Relaxed structures: Pm-3m TiRu(110) on F-43m AlP(110)

3 cells of TiRu(110) on 2 of AlP(110), with [1-11] along [001]; the film is strained by +3.0% and +3.0% in the plane and −1.9% along its normal. The learned potential PET-MAD placed the film on the substrate, for up to three pairs of terminations. DFT then relaxed up to 6 Å on each side of the interface, with the rest of the substrate held and the rest of the film rigid, and the same atoms of each slab alone.

The strained slab of Pm-3m TiRu(110) alone (18 Ru and 18 Ti atoms), relaxed in r2SCAN+rVV10:
36
Lattice="0 5.4636 0 -7.7267 0 0 0 0 24" pbc="T T F"
Ti -3.689 3.928 6.75
Ti -6.267 0.285 6.753
Ti -1.117 2.111 6.751
Ru -3.668 1.219 6.88
Ru -6.245 3.037 6.88
Ru -1.098 4.852 6.881
Ti -2.394 0.292 8.806
Ru -7.544 1.206 8.849
Ti -4.97 2.114 8.807
Ti -7.546 3.934 8.807
Ru -4.969 4.85 8.85
Ru -2.393 3.027 8.851
Ti -6.257 0.294 10.95
Ru -3.681 1.206 10.961
Ti -1.106 2.116 10.95
Ru -6.256 3.027 10.961
Ti -3.682 3.937 10.95
Ru -1.105 4.848 10.961
Ru -7.544 1.206 13.034
Ru -2.393 3.027 13.034
Ru -4.968 4.848 13.034
Ti -2.395 0.296 13.056
Ti -4.971 2.118 13.056
Ti -7.546 3.939 13.056
Ti -6.254 0.294 15.234
Ru -3.68 1.206 15.166
Ti -1.103 2.116 15.234
Ru -6.255 3.027 15.166
Ti -3.679 3.937 15.234
Ru -1.104 4.848 15.166
Ru -7.539 1.203 17.138
Ru -2.388 3.025 17.138
Ru -4.963 4.846 17.138
Ti -2.386 0.297 17.281
Ti -4.962 2.118 17.281
Ti -7.538 3.94 17.281
